Relaxed surfaces of Sr2La2CaZr3O12 (P1)

Miller indices refer to the conventional cell with roughly a = 5.9 Å, b = 5.8 Å, c = 8.3 Å, alpha = 90.0°, beta = 90.0°, gamma = 90.0°. A slab's termination, or an adsorbate's site, needn't be the most stable one. Unless it was free, the lattice is the bulk crystal's, which may come from another functional.

A (100) slab (2 Ca, 4 La, 24 O, 4 Sr and 6 Zr atoms), relaxed in r2SCAN with the first 16 atoms held:
40
Lattice="5.7962 0 0 -0.0299 8.2655 0 0 0 27.0163" pbc="T T F"
La 2.961 0.061 11.721
O 5.279 4.251 11.752
Ca 0.01 2.052 12.044
Zr -0.009 6.187 12.038
Sr 2.848 4.068 12.225
O 0.659 8.136 12.202
O 3.875 1.626 13.161
O 4.09 6.641 13.251
O 1.203 5.748 13.765
O 1.173 2.527 13.929
Sr 5.772 0.042 14.733
O 3.502 4.171 14.799
Zr 2.92 2.067 14.956
Zr 2.902 6.195 14.966
O 2.413 8.235 15.167
La 0.093 4.023 15.326
O 1.036 2.328 8.049
O 1 5.963 8.185
Sr 0.083 0.032 8.803
O 3.424 4.195 8.764
Zr 2.764 2.155 9.022
O 2.581 8.263 9.041
Zr 2.705 6.138 9.121
La 5.745 4.036 9.289
O 4.615 1.82 9.921
O 4.559 6.626 10.262
O 1.861 2.392 10.711
O 1.763 5.849 10.82
O 4.644 1.812 16.037
O 4.68 6.514 16.04
O 1.755 2.457 16.605
O 1.688 5.782 16.555
La 2.881 0.15 17.819
Zr 5.574 6.277 17.828
O 5.548 4.251 17.861
Ca 5.689 2 18.106
Sr 2.96 4.079 18.099
O 0.59 8.092 18.206
O 3.857 6.435 18.728
O 3.593 1.879 18.887

A (010) slab (2 Ca, 4 La, 24 O, 4 Sr and 6 Zr atoms), relaxed in r2SCAN with the first 16 atoms held:
40
Lattice="5.9449 0 0 0.0008 8.2656 0 0 0 26.7957" pbc="T T F"
O 2.719 4.013 11.459
Sr 5.702 8.223 11.93
Zr 3.006 2.078 11.973
Ca 3.013 6.213 11.977
La 0.35 4.242 12.06
O 3.171 0.132 12.648
O 4.9 5.743 13.137
O 4.736 2.521 13.18
O 1.662 2.474 13.616
O 1.685 5.821 13.78
O 0.196 0.039 14.395
Sr 3.2 4.208 14.822
Zr 5.942 2.081 14.877
Zr 5.931 6.209 14.881
La 2.697 8.215 14.922
O 5.776 4.106 15.47
O 1.92 6.318 8.074
O 1.965 2.027 8.169
O 5.625 0.053 8.501
La 3.175 8.242 8.788
Zr 0.186 6.247 9.05
Zr 0.254 1.987 9.127
Sr 3.113 4.207 9.063
O 5.853 4.097 9.169
O 4.182 6.427 9.875
O 4.215 1.743 10.218
O 1.186 1.646 10.812
O 1.011 6.437 10.769
O 4.103 1.726 15.825
O 4.104 6.536 15.787
O 1.355 1.725 16.35
O 1.251 6.566 16.451
Zr 3.296 2.037 17.675
O 2.678 3.995 17.757
La 0.274 4.269 17.864
Ca 3.255 6.302 17.895
Sr 0.293 8.26 18.045
O 2.747 0.259 18.339
O 5.09 2.251 18.454
O 5.333 6.056 18.682

A (001) slab (2 Ca, 4 La, 24 O, 4 Sr and 6 Zr atoms), relaxed in r2SCAN with the first 17 atoms held:
40
Lattice="5.7962 0 0 0.0148 5.9448 0 0 0 30.6734" pbc="T T F"
O 2.428 0.19 12.101
O 0.689 3.17 12.2
O 4.527 1.308 13.698
O 4.12 4.219 13.695
Zr 0.021 3.006 14.149
Zr 2.932 5.934 14.141
O 1.662 1.658 14.539
O 1.233 4.733 14.588
O 5.309 2.721 16.086
O 3.532 5.767 16.165
La 0.108 0.35 16.313
Sr 2.878 3.193 16.268
O 1.203 4.897 17.809
O 1.838 1.681 17.885
Ca 0.04 3.012 18.284
Zr 2.95 5.924 18.269
O 4.621 1.087 18.604
O 5.373 2.561 7.746
O 3.469 5.682 7.983
La 5.653 0.413 8.122
Sr 3.075 3.208 8.122
O 1.099 4.976 9.587
O 1.921 1.791 9.71
Ca 0.061 3.032 9.982
Zr 2.874 5.926 9.964
O 4.635 1.065 10.26
O 3.876 4.113 10.415
La 2.956 2.68 11.988
Sr 5.763 5.692 12.006
O 3.924 4.155 18.804
O 2.446 0.151 20.383
La 3.055 2.738 20.398
Sr 5.745 5.729 20.367
O 0.646 3.096 20.47
O 4.477 1.427 21.988
O 4.262 4.335 22.006
Zr 0.17 2.939 22.332
Zr 2.852 5.891 22.306
O 1.674 1.635 22.671
O 1.36 4.615 22.696

A (110) slab (3 Ca, 6 La, 36 O, 6 Sr and 9 Zr atoms), relaxed in r2SCAN with the first 26 atoms held:
60
Lattice="8.2656 0 0 0.0204 8.2925 0 0 0 28.0818" pbc="T T F"
La 8.215 4.388 11.796
O 6.55 6.678 11.852
O 2.521 1.712 11.975
O 1.643 6.466 11.951
O 5.742 1.565 12.06
Sr 4.207 3.959 12.077
La 4.263 8.107 12.264
O 6.653 3.997 13.459
O 4.033 5.992 13.49
O 1.638 4.095 13.689
O 0.039 1.557 13.827
Zr 2.081 2.036 14.032
Zr 6.209 2.046 14.027
Zr 2.099 6.147 14.059
Ca 6.234 6.145 14.066
O 4.106 2.569 14.34
O 2.494 8.256 14.294
O 5.821 0.062 14.427
O 0.153 6.5 14.657
Sr 8.244 4.189 15.911
La 8.215 0.137 15.951
O 6.55 2.426 16.007
O 1.644 2.215 16.107
O 2.542 5.753 16.13
O 5.763 5.606 16.215
Sr 4.228 8 16.232
O 5.54 5.986 7.87
O 2.579 6.058 7.961
Sr 4.12 8 8.077
La 4.076 4.389 8.26
O 3.758 2.038 8.839
O 6.228 8.285 9.395
O 1.757 0.091 9.7
O 8.245 5.816 9.831
Zr 1.964 6.324 9.847
Zr 6.255 6.325 9.777
Ca 6.188 2.088 9.866
Zr 2.058 2.067 10.045
O 5.673 4.259 10.12
O 2.419 4.152 10.192
O 4.053 6.674 10.289
O 0.103 2.411 10.439
Sr 8.179 0.086 11.71
La 4.266 3.987 16.403
O 4.038 1.807 17.788
O 6.751 8.107 17.78
O 1.708 8.208 17.836
O 0.088 5.764 17.861
Zr 2.081 1.993 18.058
Ca 6.236 1.948 18.234
Zr 2.191 6.135 18.214
O 2.244 4 18.303
Zr 6.178 6.134 18.288
O 4.179 6.487 18.297
O 6.284 4.091 18.577
O 0.351 2.075 19.267
La 0.031 4.433 19.895
Sr 0.121 8.011 19.89
O 1.586 6.151 20.128
O 6.86 6.264 20.192

A (1-12) slab (4 Ca, 8 La, 48 O, 8 Sr and 12 Zr atoms), relaxed in r2SCAN with the first 32 atoms held:
80
Lattice="8.3132 0 0 -0.1885 11.7212 0 0 0 27.5353" pbc="T T F"
O 4.015 0.089 11.68
La 0.094 2.907 12.051
Sr 4.064 2.871 12.078
Zr 1.933 0.02 12.232
O 8.163 5.202 12.223
Ca 6.002 5.882 12.229
Zr 6.062 0.04 12.262
Zr 1.806 5.904 12.272
O 3.776 6.446 12.338
Sr 3.64 8.888 12.384
La 7.834 8.942 12.464
O 7.941 11.612 12.738
O 1.19 7.588 13.325
O 2.116 1.795 13.447
O 5.675 9.975 13.363
O 5.425 4.209 13.666
O 2.328 10.625 13.87
O 5.666 1.177 14.023
O 2.1 4.793 14.135
O 6.307 7.172 14.075
O 8.067 3.028 14.603
La 4.146 5.846 14.974
Sr 8.115 5.81 15.001
O 3.901 8.141 15.146
Zr 1.8 2.979 15.185
Zr 5.984 2.959 15.155
Ca 1.741 8.82 15.152
Zr 5.857 8.843 15.195
Sr 7.88 0.105 15.307
O 7.828 9.385 15.261
La 3.761 0.16 15.387
O 3.868 2.829 15.661
O 5.683 10.221 7.965
O 6.411 1.259 8.3
O 5.695 6.936 8.44
O 2.087 10.693 8.523
Sr 7.916 11.428 8.856
O 8.148 8.793 8.994
La 4.265 11.639 9.027
Zr 6.02 8.757 9.213
O 4.093 2.394 9.272
Ca 1.91 2.846 9.336
Zr 6.149 2.818 9.42
O 8.049 3.589 9.358
Zr 1.789 9.013 9.505
Sr 7.769 6.014 9.574
La 3.973 6.155 9.703
O 3.865 8.65 9.788
O 5.548 4.673 10.336
O 1.692 6.932 10.299
O 6.209 10.614 10.584
O 1.296 1.22 10.669
O 6.474 7.72 11.043
O 2.228 4.189 11.095
O 6.353 1.911 11.228
O 1.491 9.868 11.264
O 1.581 1.133 16.248
O 6.111 4.845 16.193
O 5.292 10.572 16.3
O 1.235 7.106 16.451
O 6.617 1.884 16.82
O 1.36 4.108 16.817
O 2.006 10.103 17.013
O 6.053 7.846 17.159
O 3.835 6.016 17.608
La -0.02 8.686 17.806
Sr 3.741 8.674 17.766
Zr 5.91 5.741 17.947
Zr 1.701 0.18 18.031
Ca 6.01 0.18 18.047
O 3.751 0.518 18.106
Zr 1.775 6.019 18.178
O 7.937 11.001 18.189
O 7.882 5.963 18.338
Sr 3.522 3.078 18.446
La 8.186 3.39 18.616
O 5.783 4.098 19.001
O 1.823 7.813 19.029
O 1.277 1.705 19.182
O 1.763 4.502 19.436

A (11-2) slab (4 Ca, 8 La, 48 O, 8 Sr and 12 Zr atoms), relaxed in r2SCAN with the first 31 atoms held:
80
Lattice="8.2925 0 0 0.1902 11.7366 0 0 0 26.9346" pbc="T T F"
La 4.115 5.745 11.897
Sr 8.355 5.73 11.856
O 0.241 9.305 11.865
Sr 0.303 0.165 12.005
Zr 2.21 2.962 11.962
Ca 6.404 3 11.979
O 4.404 8.279 12.037
Zr 6.461 8.837 11.962
Zr 2.351 8.862 11.976
La 4.447 0.329 12.105
O 4.196 2.975 12.516
O 6.562 1.039 13.13
O 1.829 4.605 13.119
O 2.744 10.643 13.124
O 6.946 7.251 13.262
O 1.692 1.698 13.673
O 6.284 9.998 13.737
O 6.944 4.191 13.829
O 2.002 7.911 13.777
O 4.51 5.821 14.176
O 4.302 0.518 14.792
Sr 4.314 8.68 14.782
La 8.366 8.695 14.823
Zr 2.23 0.051 14.889
Zr 6.412 0.075 14.902
Sr 4.554 3.115 14.932
Zr 6.462 5.912 14.888
Ca 2.363 5.95 14.905
La 0.406 3.279 15.032
O 0.363 11.229 14.963
O 0.155 5.925 15.442
O 1.837 2.291 8.149
O 6.207 4.049 8.178
O 1.981 7.735 8.158
O 6.631 9.701 8.187
O 4.36 0.143 8.31
Ca 2.206 0.19 8.942
Sr 4.159 2.714 8.875
La 8.232 2.797 8.97
Sr 4.392 8.822 8.971
Zr 6.329 5.72 9.149
O 4.347 6.327 9.074
Zr 6.322 11.51 9.088
O 0.207 5.467 9.165
Zr 2.188 6.07 9.159
La 0.289 9.042 9.181
O 8.415 11.68 9.237
O 5.981 1.566 10.157
O 6.806 7.675 10.233
O 2.474 9.856 10.177
O 2.765 4.335 10.368
O 5.865 10.472 10.792
O 2.643 1.187 10.933
O 6.117 4.976 10.926
O 2.041 7.022 10.913
O 0.262 2.895 11.278
O 6.771 1.881 15.954
O 2.512 3.998 16.002
O 6.219 7.665 15.964
O 3.002 10.195 16.104
O 2.015 1.226 16.616
O 5.919 4.622 16.569
O 6.271 10.803 16.703
O 2.767 7.266 16.758
O 0.491 8.952 17.46
Zr 6.498 2.814 17.701
O 0.223 3.361 17.692
Zr 2.548 9.104 17.734
Sr 0.332 11.649 17.723
La 4.247 0.106 17.781
O 4.337 2.525 17.764
Zr 2.384 3.219 17.756
Sr 0.44 6.064 17.885
Ca 6.55 8.747 17.944
La 4.6 6.224 18.033
O 4.36 8.653 18.48
O 6.51 1.162 18.699
O 2.522 10.915 18.7
O 2.617 4.851 18.758
O 6.615 6.648 18.79

A (-112) slab (4 Ca, 8 La, 48 O, 8 Sr and 12 Zr atoms), relaxed in r2SCAN with the first 32 atoms held:
80
Lattice="8.3132 0 0 0.2314 11.6917 0 0 0 26.9426" pbc="T T F"
O 4.343 5.87 11.298
O 4.331 11.199 11.845
La 0.326 3.117 11.934
Sr 4.295 3.09 11.897
Zr 6.216 0.013 11.976
O 8.298 0.564 12.046
Zr 6.299 5.818 11.999
Ca 2.182 5.862 11.977
Zr 2.263 11.674 11.996
La 8.276 8.549 12.107
Sr 4.082 8.629 12.052
O 8.269 5.751 12.541
O 6.116 7.647 13.137
O 1.867 9.91 13.128
O 5.656 1.498 13.23
O 2.487 4.012 13.262
O 5.683 4.761 13.681
O 6.63 10.484 13.748
O 2.331 1.027 13.813
O 2.77 7.139 13.786
O 0.081 2.938 14.228
Sr 0.034 0.159 14.828
O 8.383 8.268 14.775
La 4.377 0.185 14.864
Zr 2.037 2.887 14.929
Ca 6.234 2.93 14.907
Zr 6.315 8.743 14.926
Zr 2.186 8.773 14.907
La 4.014 5.617 15.037
Sr 8.133 5.697 14.983
O 4.268 9.324 14.977
O 4.008 2.819 15.471
O 6.212 10.998 8.106
O 2.364 1.011 8.165
O 6.419 4.739 8.183
O 2.487 6.759 8.303
O 0.427 8.984 8.385
Sr 0.196 5.912 8.93
Ca 6.551 8.95 8.935
Sr 8.484 11.55 8.898
O 8.291 2.46 9.048
La 4.476 5.916 9.019
Zr 2.175 2.672 9.157
Zr 6.35 3.036 9.19
O 4.153 3.374 9.15
Zr 2.191 8.595 9.154
La 4.401 11.449 9.16
O 4.249 8.867 9.272
O 1.563 4.398 10.235
O 2.087 10.557 10.241
O 5.832 1.263 10.304
O 6.743 6.967 10.282
O 2.334 1.794 10.941
O 6.566 3.964 10.949
O 1.761 7.753 10.886
O 6.988 10.031 10.885
O 1.854 4.705 16.034
O 5.955 6.929 15.964
O 6.456 1.015 16.061
O 1.655 10.281 16.133
O 1.415 1.783 16.647
O 2.478 7.446 16.577
O 6.53 9.852 16.666
O 6.802 4.241 16.831
O 4.357 11.636 17.488
O 4.211 5.457 17.748
Sr 4.201 8.951 17.731
Zr 6.167 0.13 17.785
Zr 2.035 5.693 17.764
Zr 6.219 6.125 17.769
Sr 4.034 2.887 17.927
O 8.405 6.306 17.852
La 0.242 8.911 17.923
Ca 2.112 11.498 17.949
La 8.175 2.845 17.999
O 8.217 11.345 18.432
O 6.124 1.91 18.737
O 1.839 4 18.776
O 6.151 7.756 18.753
O 2.128 9.406 18.845

A (1-10) slab (3 Ca, 6 La, 36 O, 6 Sr and 9 Zr atoms), relaxed in r2SCAN with the first 28 atoms held:
60
Lattice="8.2656 0 0 -0.0216 8.3131 0 0 0 28.4968" pbc="T T F"
La 4.242 3.947 11.972
O 6.632 6.909 12.038
Sr 4.186 8.29 11.965
O 1.617 6.682 12.142
O 2.473 1.921 12.172
O 5.82 1.79 12.274
Sr 8.222 4.463 12.292
La 8.215 0.269 12.387
O 5.742 4.195 13.716
O 0.038 2.429 13.753
O 2.521 4.283 13.861
O 4.012 6.929 14.034
Zr 2.08 2.235 14.238
Zr 6.208 2.241 14.247
Zr 2.077 6.364 14.203
Ca 6.212 6.357 14.201
O 1.643 0.166 14.468
O 0.131 5.775 14.571
O 6.55 0.271 14.677
O 4.106 1.941 14.778
Sr 4.207 4.239 16.11
La 4.241 8.208 16.117
O 6.653 2.858 16.183
O 1.638 2.63 16.287
O 2.473 6.182 16.317
Sr 8.243 0.411 16.437
O 5.82 6.052 16.419
La 8.214 4.53 16.532
O 5.539 6.253 8.088
O 2.575 6.26 8.159
La 4.037 8.032 8.197
Sr 4.062 4.44 8.356
O 3.714 2.116 8.881
O 5.585 8.288 9.819
O 8.233 6.061 9.934
Ca 6.277 2.04 10.005
Zr 6.233 6.283 10.017
O 2.416 8.312 10.003
Zr 1.948 6.232 10.084
Zr 2.058 2.026 10.179
O 2.155 4.086 10.347
O 5.968 4.206 10.33
O 0.127 1.75 10.449
O 4.066 6.018 10.653
O 4.054 2.339 17.928
O 0.095 6.556 17.939
O 1.875 0.327 18.112
O 6.655 0.245 18.283
Zr 2.138 2.376 18.261
Ca 6.155 2.395 18.422
O 1.908 4.43 18.441
Zr 2.225 6.506 18.411
O 4.189 6.946 18.394
Zr 6.179 6.481 18.494
O 6.712 4.486 18.612
O 0.554 2.304 19.662
La 0.086 8.307 20.056
Sr 0.159 4.705 20.286
O 1.635 6.664 20.328
O 6.855 6.653 20.42
